Relaxed surfaces of Ni9Pt7 (R-3m)

Miller indices refer to the conventional cell with roughly a = 5.3 Å, c = 25.7 Å. A slab's termination, or an adsorbate's site, needn't be the most stable one. Unless it was free, the lattice is the bulk crystal's, which may come from another functional.

A (0001) slab (18 Ni and 14 Pt atoms, net moment 19 μB), relaxed in r2SCAN with the first 16 atoms held:
32
Lattice="5.3068 0 0 -2.6534 4.5958 0 0 0 29.211" pbc="T T F"
Ni 0 1.532 11.397
Ni 2.653 1.532 11.397
Ni -1.327 3.83 11.397
Ni 1.327 3.83 11.397
Ni 0 0 13.527
Pt 2.653 0.009 13.478
Pt 1.335 2.293 13.478
Pt 3.972 2.293 13.478
Ni 1.327 0.766 15.684
Ni 3.98 0.766 15.684
Pt 0 3.064 15.684
Ni 2.653 3.064 15.684
Ni 2.653 1.532 17.841
Pt 0 1.523 17.89
Pt -1.335 3.835 17.89
Pt 1.335 3.835 17.89
Pt 0 0 7.053
Ni -1.296 2.316 7.175
Ni 1.296 2.316 7.175
Ni 0 4.56 7.175
Pt 1.328 0.767 9.325
Pt 3.979 0.767 9.325
Ni 0 3.064 9.292
Pt 2.653 3.062 9.325
Ni 0 0 19.962
Ni 2.653 0.003 19.962
Ni 1.33 2.296 19.962
Ni 3.977 2.296 19.962
Pt 1.326 0.766 22.022
Pt 3.981 0.766 22.022
Ni 0 3.064 21.979
Pt 2.653 3.065 22.022

A (01-12) slab (27 Ni and 21 Pt atoms, net moment 29.9 μB), relaxed in r2SCAN with the first 16 atoms held:
48
Lattice="5.3068 0 0 0 9.1048 0 0 0 25.086" pbc="T T F"
Pt 0 7.459 11.438
Ni 1.327 0.686 11.468
Ni 3.98 0.686 11.468
Ni 0 2.975 11.472
Pt 2.653 3.018 11.498
Ni 1.327 5.239 11.468
Ni 3.98 5.239 11.468
Ni 2.653 7.502 11.463
Pt 1.335 2.25 13.648
Pt 3.972 2.25 13.648
Ni 0 4.465 13.632
Ni 2.653 4.465 13.632
Pt 1.335 6.681 13.615
Pt 3.972 6.681 13.615
Pt 0 9.018 13.632
Ni 2.653 9.018 13.632
Pt 0 4.56 7.109
Pt 2.653 9.057 7.059
Ni 1.302 2.224 7.2
Ni 4.004 2.224 7.2
Ni 2.653 4.526 7.214
Ni 1.334 6.765 7.195
Ni 3.973 6.765 7.195
Ni 0 9.053 7.196
Ni 0 1.458 9.339
Pt 2.653 1.456 9.296
Pt 1.312 3.8 9.331
Pt 3.995 3.8 9.331
Ni 0 6.004 9.287
Ni 2.653 6.012 9.332
Pt 1.325 8.233 9.294
Pt 3.982 8.233 9.294
Ni 2.653 1.428 15.781
Pt 0 1.518 15.826
Ni 1.321 3.709 15.777
Ni 3.985 3.709 15.777
Ni 0 5.946 15.79
Pt 2.653 5.879 15.761
Ni 1.327 8.245 15.798
Ni 3.98 8.245 15.798
Ni 2.653 2.889 17.848
Pt 1.334 0.648 17.937
Pt 3.973 0.648 17.937
Ni 0 2.892 17.929
Pt 1.301 5.101 17.937
Pt 4.006 5.101 17.937
Ni 0 7.442 17.866
Pt 2.653 7.456 17.941

A (02-21) slab (45 Ni and 35 Pt atoms, net moment 50.1 μB), relaxed in r2SCAN with the first 32 atoms held:
80
Lattice="5.3068 0 0 -2.6534 17.216 0 0 0 25.0908" pbc="T T F"
Pt 0 3.997 10.543
Ni 2.653 3.997 10.543
Ni -1.327 12.605 10.543
Ni 1.327 12.605 10.543
Pt 1.335 1.731 11.114
Pt 3.972 1.731 11.114
Pt 2.653 10.341 11.1
Ni 0 10.389 11.114
Ni 1.327 8.199 11.688
Ni 3.98 8.199 11.688
Ni 0 16.807 11.688
Ni 2.653 16.807 11.688
Ni 2.653 6.009 12.261
Pt 0 6.057 12.275
Pt -1.319 14.667 12.261
Pt 1.319 14.667 12.261
Ni 1.327 3.793 12.832
Ni 3.98 3.793 12.832
Ni 0 12.401 12.832
Pt 2.653 12.401 12.832
Pt 2.653 1.528 13.389
Ni 0 1.576 13.403
Pt -1.319 10.135 13.403
Pt 1.319 10.135 13.403
Ni 0 7.995 13.976
Ni 2.653 7.995 13.976
Ni -1.327 16.603 13.976
Ni 1.327 16.603 13.976
Pt 1.319 5.854 14.549
Pt 3.988 5.854 14.549
Ni 0 14.413 14.55
Pt 2.653 14.461 14.563
Ni 0 17.208 7.449
Ni 2.653 17.155 7.391
Ni -1.206 8.33 7.473
Ni 1.206 8.33 7.473
Ni 0 6.231 7.729
Pt 2.653 6.262 7.651
Pt -1.347 15.049 7.714
Pt 1.347 15.049 7.714
Ni 1.334 4.14 8.316
Ni 3.972 4.14 8.316
Pt 0 12.764 8.297
Ni 2.653 12.802 8.351
Pt 0 1.999 8.679
Pt -1.325 10.532 8.744
Pt 1.325 10.532 8.744
Ni 2.653 1.994 8.859
Ni 2.653 8.409 9.448
Ni 0 8.443 9.506
Ni -1.35 17.001 9.467
Ni 1.35 17.001 9.467
Pt 1.341 6.264 9.985
Pt 3.966 6.264 9.985
Pt 0 14.835 10.004
Ni 2.653 14.811 9.99
Ni 0 3.573 15.062
Pt 2.653 3.579 15.116
Ni -1.319 12.191 15.114
Ni 1.319 12.191 15.114
Pt 1.31 1.259 15.694
Pt 3.996 1.259 15.694
Pt 0 9.877 15.664
Ni 2.653 9.923 15.688
Ni 0 16.317 16.204
Ni 1.341 7.761 16.275
Ni 3.966 7.761 16.275
Ni 2.653 16.357 16.304
Ni 0 5.623 16.784
Pt -1.321 14.175 16.824
Pt 1.321 14.175 16.824
Pt 2.653 5.62 16.904
Ni 1.288 3.497 17.313
Ni 4.019 3.497 17.313
Ni 2.653 11.946 17.301
Pt 0 11.975 17.402
Ni 2.653 1.526 17.874
Pt -1.363 9.742 17.915
Pt 1.363 9.742 17.915
Pt 0 1.458 17.996

A (01-15) slab (27 Ni and 21 Pt atoms, net moment 30.5 μB), relaxed in r2SCAN with the first 20 atoms held:
48
Lattice="5.3068 0 0 2.6534 11.497 0 0 0 24.5019" pbc="T T F"
Ni 2.653 2.311 10.537
Ni 5.307 2.311 10.537
Ni 3.98 8.06 10.537
Ni 6.633 8.06 10.537
Pt 1.319 4.37 11.356
Pt 3.988 4.37 11.356
Ni 2.653 10.179 11.403
Pt 5.307 10.209 11.443
Ni 1.327 0.78 12.251
Ni 3.98 0.78 12.251
Pt 2.653 6.529 12.251
Ni 5.307 6.529 12.251
Pt 5.307 2.849 13.059
Ni 2.653 2.879 13.099
Pt 3.988 8.688 13.146
Pt 6.625 8.688 13.146
Ni 1.327 4.998 13.965
Ni 3.98 4.998 13.965
Ni 2.653 10.747 13.965
Ni 5.307 10.747 13.965
Ni 3.938 11.228 7.278
Ni 6.676 11.228 7.278
Ni 2.653 1.747 8.047
Pt 5.307 1.836 7.976
Pt 3.98 7.482 8.071
Pt 6.634 7.482 8.071
Pt 5.307 9.629 8.673
Ni 1.318 3.772 8.841
Ni 3.988 3.772 8.841
Ni 2.653 9.595 8.784
Pt 2.653 5.809 9.548
Pt 1.312 0.244 9.733
Pt 3.995 0.244 9.733
Ni 5.307 5.885 9.651
Pt 1.339 1.338 14.85
Pt 3.968 1.338 14.85
Ni 5.307 7.118 14.78
Pt 2.653 7.177 14.859
Ni 2.653 3.548 15.605
Pt 5.307 3.537 15.683
Ni 3.969 9.211 15.704
Ni 6.645 9.211 15.704
Ni 2.653 11.168 16.362
Pt 1.321 5.647 16.548
Pt 3.986 5.647 16.548
Pt 5.307 11.131 16.46
Ni 5.307 7.78 17.132
Ni 2.653 7.787 17.216
